Relaxed structures from a DFT study of RhCl(PF3) adsorbed on Rh(111)

They can include metastable forms and reference structures, such as a clean host or a free molecule. Learned potentials proposed many of the starting structures, and made any amorphous part.

A slab (ClF3PRh65), relaxed in rev-vdW-DF2 with the first 32 atoms held:
70
Lattice="10.7803 0 0 -5.3901 9.336 0 0 0 25" pbc="T T F"
Rh 0 1.556 6
Rh 2.695 1.556 6
Rh 5.39 1.556 6
Rh 8.085 1.556 6
Rh -1.347 3.89 6
Rh 1.347 3.89 6
Rh 4.043 3.89 6
Rh 6.738 3.89 6
Rh -2.695 6.224 6
Rh 0 6.224 6
Rh 2.695 6.224 6
Rh 5.39 6.224 6
Rh -4.043 8.558 6
Rh -1.348 8.558 6
Rh 1.348 8.558 6
Rh 4.043 8.558 6
Rh 1.347 0.778 8.2
Rh 4.043 0.778 8.2
Rh 6.738 0.778 8.2
Rh 9.433 0.778 8.2
Rh 0 3.112 8.2
Rh 2.695 3.112 8.2
Rh 5.39 3.112 8.2
Rh 8.085 3.112 8.2
Rh -1.347 5.446 8.2
Rh 1.347 5.446 8.2
Rh 4.043 5.446 8.2
Rh 6.738 5.446 8.2
Rh -2.695 7.78 8.2
Rh 0 7.78 8.2
Rh 2.695 7.78 8.2
Rh 5.39 7.78 8.2
Rh 1.348 2.34 10.361
Rh 4.038 2.341 10.369
Rh 6.73 2.334 10.36
Rh 9.426 2.338 10.357
Rh -2.699 4.675 10.36
Rh 0.008 4.675 10.366
Rh 2.694 4.689 10.391
Rh 5.382 4.673 10.36
Rh -1.339 7.01 10.385
Rh 1.348 7.002 10.363
Rh 4.025 6.993 10.39
Rh 6.729 7.002 10.37
Rh -2.679 9.327 10.384
Rh -0.003 9.325 10.385
Rh 2.693 9.326 10.366
Rh 5.385 9.333 10.361
Rh -0.009 1.561 12.526
Rh 2.676 1.572 12.529
Rh 5.386 1.584 12.528
Rh 8.085 1.57 12.524
Rh -1.36 3.883 12.524
Rh 1.334 3.864 12.529
Rh 4.043 3.881 12.532
Rh 6.735 3.892 12.525
Rh -2.721 6.214 12.528
Rh -0.054 6.16 12.523
Rh 5.4 6.228 12.532
Rh -4.066 8.567 12.529
Rh 1.374 8.637 12.524
Rh 4.058 8.583 12.529
Rh -1.379 8.576 12.618
Rh 2.691 6.228 12.792
Rh 0.877 7.273 14.52
P 2.917 6.135 15
Cl -1.091 8.405 15.013
F 4.323 5.372 15.233
F 2.143 5.157 15.997
F 3.33 7.326 15.981

A slab (ClF3PRh65), relaxed in rev-vdW-DF2 with the first 32 atoms held:
70
Lattice="10.7803 0 0 -5.3901 9.336 0 0 0 25" pbc="T T F"
Rh 0 1.556 6
Rh 2.695 1.556 6
Rh 5.39 1.556 6
Rh 8.085 1.556 6
Rh -1.347 3.89 6
Rh 1.347 3.89 6
Rh 4.043 3.89 6
Rh 6.738 3.89 6
Rh -2.695 6.224 6
Rh 0 6.224 6
Rh 2.695 6.224 6
Rh 5.39 6.224 6
Rh -4.043 8.558 6
Rh -1.348 8.558 6
Rh 1.348 8.558 6
Rh 4.043 8.558 6
Rh 1.347 0.778 8.2
Rh 4.043 0.778 8.2
Rh 6.738 0.778 8.2
Rh 9.433 0.778 8.2
Rh 0 3.112 8.2
Rh 2.695 3.112 8.2
Rh 5.39 3.112 8.2
Rh 8.085 3.112 8.2
Rh -1.347 5.446 8.2
Rh 1.347 5.446 8.2
Rh 4.043 5.446 8.2
Rh 6.738 5.446 8.2
Rh -2.695 7.78 8.2
Rh 0 7.78 8.2
Rh 2.695 7.78 8.2
Rh 5.39 7.78 8.2
Rh 5.379 -0.001 10.368
Rh 10.774 0 10.365
Rh 1.345 2.339 10.366
Rh 4.034 2.339 10.363
Rh 6.725 2.335 10.363
Rh 9.424 2.339 10.358
Rh -2.702 4.678 10.363
Rh -0.006 4.684 10.37
Rh 2.687 4.687 10.385
Rh 5.381 4.674 10.362
Rh -1.352 7.012 10.368
Rh 1.342 7.005 10.366
Rh 4.023 6.999 10.386
Rh 6.729 7.007 10.363
Rh -2.683 9.329 10.397
Rh 2.678 9.333 10.37
Rh -0.017 1.566 12.528
Rh 2.675 1.578 12.531
Rh 5.373 1.594 12.526
Rh 8.077 1.568 12.523
Rh -1.362 3.892 12.524
Rh 1.323 3.885 12.522
Rh 4.038 3.892 12.527
Rh 6.731 3.894 12.531
Rh -2.736 6.221 12.526
Rh -0.048 6.199 12.532
Rh 5.386 6.228 12.527
Rh -4.072 8.565 12.53
Rh 1.346 8.614 12.531
Rh 4.035 8.582 12.522
Rh 2.692 6.226 12.619
Rh -1.366 8.568 12.748
Rh 0.325 7.592 14.599
Cl 2.324 6.438 14.991
P -1.571 8.691 15.089
F 3.536 0.906 15.322
F -3.024 8.098 15.353
F -1.134 8.485 16.652

A slab (ClF3PRh65), relaxed in rev-vdW-DF2 with the first 32 atoms held:
70
Lattice="10.7803 0 0 -5.3901 9.336 0 0 0 25" pbc="T T F"
Rh 0 1.556 6
Rh 2.695 1.556 6
Rh 5.39 1.556 6
Rh 8.085 1.556 6
Rh -1.347 3.89 6
Rh 1.347 3.89 6
Rh 4.043 3.89 6
Rh 6.738 3.89 6
Rh -2.695 6.224 6
Rh 0 6.224 6
Rh 2.695 6.224 6
Rh 5.39 6.224 6
Rh -4.043 8.558 6
Rh -1.348 8.558 6
Rh 1.348 8.558 6
Rh 4.043 8.558 6
Rh 1.347 0.778 8.2
Rh 4.043 0.778 8.2
Rh 6.738 0.778 8.2
Rh 9.433 0.778 8.2
Rh 0 3.112 8.2
Rh 2.695 3.112 8.2
Rh 5.39 3.112 8.2
Rh 8.085 3.112 8.2
Rh -1.347 5.446 8.2
Rh 1.347 5.446 8.2
Rh 4.043 5.446 8.2
Rh 6.738 5.446 8.2
Rh -2.695 7.78 8.2
Rh 0 7.78 8.2
Rh 2.695 7.78 8.2
Rh 5.39 7.78 8.2
Rh 5.379 -0.001 10.369
Rh 10.774 0 10.366
Rh 1.345 2.34 10.366
Rh 4.034 2.339 10.363
Rh 6.725 2.335 10.363
Rh 9.424 2.339 10.358
Rh -0.006 4.684 10.37
Rh 2.687 4.687 10.385
Rh 5.381 4.674 10.361
Rh 8.078 4.678 10.363
Rh -1.353 7.012 10.369
Rh 1.342 7.006 10.366
Rh 4.023 6.999 10.385
Rh 6.729 7.007 10.363
Rh -2.683 9.329 10.397
Rh 2.678 9.333 10.37
Rh -0.016 1.565 12.529
Rh 2.676 1.577 12.53
Rh 5.373 1.594 12.526
Rh 8.077 1.568 12.524
Rh -1.362 3.891 12.524
Rh 1.324 3.884 12.522
Rh 4.038 3.892 12.527
Rh 6.731 3.894 12.532
Rh -2.736 6.221 12.526
Rh -0.048 6.198 12.532
Rh 5.387 6.227 12.527
Rh -4.071 8.565 12.531
Rh 1.346 8.612 12.532
Rh 4.036 8.582 12.521
Rh 2.692 6.225 12.618
Rh -1.364 8.568 12.748
Rh 0.325 7.592 14.6
Cl 2.32 6.434 14.991
P -1.571 8.692 15.09
F 3.585 0.912 15.34
F -3.046 8.142 15.335
F -1.159 8.443 16.653

A slab (ClF3PRh65), relaxed in rev-vdW-DF2 with the first 32 atoms held:
70
Lattice="10.7803 0 0 -5.3901 9.336 0 0 0 25" pbc="T T F"
Rh 0 1.556 6
Rh 2.695 1.556 6
Rh 5.39 1.556 6
Rh 8.085 1.556 6
Rh -1.347 3.89 6
Rh 1.347 3.89 6
Rh 4.043 3.89 6
Rh 6.738 3.89 6
Rh -2.695 6.224 6
Rh 0 6.224 6
Rh 2.695 6.224 6
Rh 5.39 6.224 6
Rh -4.043 8.558 6
Rh -1.348 8.558 6
Rh 1.348 8.558 6
Rh 4.043 8.558 6
Rh 1.347 0.778 8.2
Rh 4.043 0.778 8.2
Rh 6.738 0.778 8.2
Rh 9.433 0.778 8.2
Rh 0 3.112 8.2
Rh 2.695 3.112 8.2
Rh 5.39 3.112 8.2
Rh 8.085 3.112 8.2
Rh -1.347 5.446 8.2
Rh 1.347 5.446 8.2
Rh 4.043 5.446 8.2
Rh 6.738 5.446 8.2
Rh -2.695 7.78 8.2
Rh 0 7.78 8.2
Rh 2.695 7.78 8.2
Rh 5.39 7.78 8.2
Rh 2.695 0 10.364
Rh 5.384 0.003 10.368
Rh 8.073 0 10.365
Rh 10.775 0.001 10.363
Rh 1.343 2.34 10.365
Rh 4.042 2.339 10.366
Rh 6.74 2.344 10.381
Rh 9.423 2.331 10.355
Rh -0.006 4.682 10.37
Rh 2.69 4.671 10.37
Rh 5.394 4.669 10.373
Rh 8.08 4.664 10.36
Rh -1.35 6.994 10.393
Rh 1.322 6.995 10.395
Rh 4.036 7 10.366
Rh 6.733 6.997 10.366
Rh -0.007 1.551 12.529
Rh 2.694 1.561 12.528
Rh 5.389 1.571 12.537
Rh 8.084 1.555 12.541
Rh -1.302 3.842 12.512
Rh 1.36 3.881 12.534
Rh 4.044 3.893 12.536
Rh 2.696 6.229 12.533
Rh 5.365 6.239 12.532
Rh -2.732 6.289 12.518
Rh -4.059 8.578 12.528
Rh -1.358 8.587 12.535
Rh 1.347 8.572 12.531
Rh 4.032 8.568 12.531
Rh 6.718 3.88 12.602
Rh 0.003 6.22 12.638
Rh -2.561 4.851 14.538
Cl -0.421 5.898 14.956
F 5.301 5.866 15.61
P 6.85 5.75 15.934
F -3.702 7.259 16.339
F 6.707 5.141 17.386

A slab (ClF3PRh65), relaxed in rev-vdW-DF2 with the first 32 atoms held:
70
Lattice="10.7803 0 0 -5.3901 9.336 0 0 0 25" pbc="T T F"
Rh 0 1.556 6
Rh 2.695 1.556 6
Rh 5.39 1.556 6
Rh 8.085 1.556 6
Rh -1.347 3.89 6
Rh 1.347 3.89 6
Rh 4.043 3.89 6
Rh 6.738 3.89 6
Rh -2.695 6.224 6
Rh 0 6.224 6
Rh 2.695 6.224 6
Rh 5.39 6.224 6
Rh -4.043 8.558 6
Rh -1.348 8.558 6
Rh 1.348 8.558 6
Rh 4.043 8.558 6
Rh 1.347 0.778 8.2
Rh 4.043 0.778 8.2
Rh 6.738 0.778 8.2
Rh 9.433 0.778 8.2
Rh 0 3.112 8.2
Rh 2.695 3.112 8.2
Rh 5.39 3.112 8.2
Rh 8.085 3.112 8.2
Rh -1.347 5.446 8.2
Rh 1.347 5.446 8.2
Rh 4.043 5.446 8.2
Rh 6.738 5.446 8.2
Rh -2.695 7.78 8.2
Rh 0 7.78 8.2
Rh 2.695 7.78 8.2
Rh 5.39 7.78 8.2
Rh 2.698 0 10.363
Rh 10.77 0.005 10.363
Rh 4.041 2.34 10.368
Rh 6.735 2.335 10.361
Rh 9.427 2.339 10.365
Rh 1.342 2.356 10.386
Rh 0.006 4.674 10.384
Rh 2.689 4.671 10.364
Rh 5.383 4.669 10.364
Rh 8.082 4.671 10.362
Rh -1.343 7.004 10.361
Rh 1.348 7.002 10.368
Rh 4.021 6.996 10.395
Rh 6.729 7.005 10.36
Rh 0 9.335 10.367
Rh 2.691 9.329 10.376
Rh 2.69 1.542 12.526
Rh -0.008 1.555 12.53
Rh 5.383 1.567 12.529
Rh 8.082 1.563 12.53
Rh -1.373 3.885 12.531
Rh 4.067 3.869 12.535
Rh 6.738 3.892 12.528
Rh -2.721 6.228 12.526
Rh -0.084 6.209 12.53
Rh 5.406 6.236 12.528
Rh -4.054 8.564 12.527
Rh -1.364 8.566 12.536
Rh 1.341 8.633 12.547
Rh 4.049 8.574 12.539
Rh 1.346 3.864 12.581
Rh 2.73 6.227 12.611
Cl 2.24 4.977 14.644
Rh 1.083 7.141 14.573
F 4.527 0.152 15.76
P -0.427 7.969 15.837
F -1.873 7.333 15.854
F -0.156 7.929 17.397
